Relaxed crystal structures

ZrTa3W4 (Im-3m), relaxed in r2SCAN:
{"group": "Im-3m", "cell": {"a": 6.504}, "sites": [["Zr", "2a", 0, 0, 0], ["Ta", "6b", 0, 0.5, 0.5], ["W", "8c", 0.25, 0.25, 0.25]]}

TiTa3W4 (Im-3m), relaxed in r2SCAN:
{"group": "Im-3m", "cell": {"a": 6.427}, "sites": [["Ti", "2a", 0, 0, 0], ["Ta", "6b", 0, 0.5, 0.5], ["W", "8c", 0.25, 0.25, 0.25]]}

Zr2WRe3 (P63/mmc), relaxed in r2SCAN:
{"group": "P6_3/mmc", "cell": {"a": 5.334, "c": 8.617}, "sites": [["Zr", "4f", "1/3", "2/3", 0.0617], ["W", "2a", 0, 0, 0], ["Re", "6h", 0.8283, 0.6566, 0.25]]}

ZrWNi6 (P-6m2), relaxed in r2SCAN:
{"group": "P-6m2", "cell": {"a": 5.113, "c": 4.288}, "sites": [["Zr", "1c", "1/3", "2/3", 0], ["W", "1f", "2/3", "1/3", 0.5], ["Ni", "3j", 0.8331, 0.1669, 0], ["Ni", "3k", 0.1574, 0.8426, 0.5]]}

ZrTiW8 (P4/m), relaxed in r2SCAN:
{"group": "P4/m", "cell": {"a": 7.174, "c": 3.175}, "sites": [["Zr", "1a", 0, 0, 0], ["Ti", "1d", 0.5, 0.5, 0.5], ["W", "4j", 0.1983, 0.3996, 0], ["W", "4k", 0.3101, 0.1064, 0.5]]}

ZrWRe (Imma), relaxed in r2SCAN:
{"group": "Imma", "cell": {"a": 5.357, "b": 5.364, "c": 7.492}, "sites": [["Zr", "4e", 0, 0.25, 0.1229], ["W", "4b", 0, 0, 0.5], ["Re", "4d", 0.25, 0.25, 0.75]]}

ZrTa3Re4 (Im-3m), relaxed in r2SCAN:
{"group": "Im-3m", "cell": {"a": 6.421}, "sites": [["Zr", "2a", 0, 0, 0], ["Ta", "6b", 0, 0.5, 0.5], ["Re", "8c", 0.25, 0.25, 0.25]]}

ZrTi3Re4 (Im-3m), relaxed in PBEsol:
{"group": "Im-3m", "cell": {"a": 6.265}, "sites": [["Zr", "2a", 0, 0, 0], ["Ti", "6b", 0, 0.5, 0.5], ["Re", "8c", 0.25, 0.25, 0.25]]}

ZrNb3Re4 (Im-3m), relaxed in r2SCAN:
{"group": "Im-3m", "cell": {"a": 6.428}, "sites": [["Zr", "2a", 0, 0, 0], ["Nb", "6b", 0, 0.5, 0.5], ["Re", "8c", 0.25, 0.25, 0.25]]}

ZrTa3Re4 (P4/mmm), relaxed in r2SCAN:
{"group": "P4/mmm", "cell": {"a": 3.205, "c": 12.911}, "sites": [["Zr", "1a", 0, 0, 0], ["Ta", "2g", 0, 0, 0.2525], ["Ta", "1b", 0, 0, 0.5], ["Re", "2h", 0.5, 0.5, 0.1335], ["Re", "2h", 0.5, 0.5, 0.3776]]}

ZrTa3Re4 (R3m), relaxed in r2SCAN:
{"group": "R3m", "cell": {"a": 10.555, "c": 12.888}, "sites": [["Zr", "9b", 0.5001, 0.4999, 0.375], ["Ta", "3a", 0, 0, 0.3751], ["Ta", "3a", 0, 0, 0.6187], ["Ta", "9b", 0.5014, 0.4986, 0.6213], ["Ta", "3a", 0, 0, -0.0012], ["Ta", "9b", 0.4992, 0.5008, -0.0027], ["Re", "9b", 0.2498, 0.7502, 0.4982], ["Re", "9b", 0.75, 0.25, 0.4993], ["Re", "18c", 0.2486, 0.0001, 0.4975]]}

ZrTa3Re4 (P4/mmm), relaxed in r2SCAN:
{"group": "P4/mmm", "cell": {"a": 6.426, "c": 3.205}, "sites": [["Zr", "1a", 0, 0, 0], ["Ta", "1c", 0.5, 0.5, 0], ["Ta", "2f", 0, 0.5, 0], ["Re", "4k", 0.2548, 0.2548, 0.5]]}
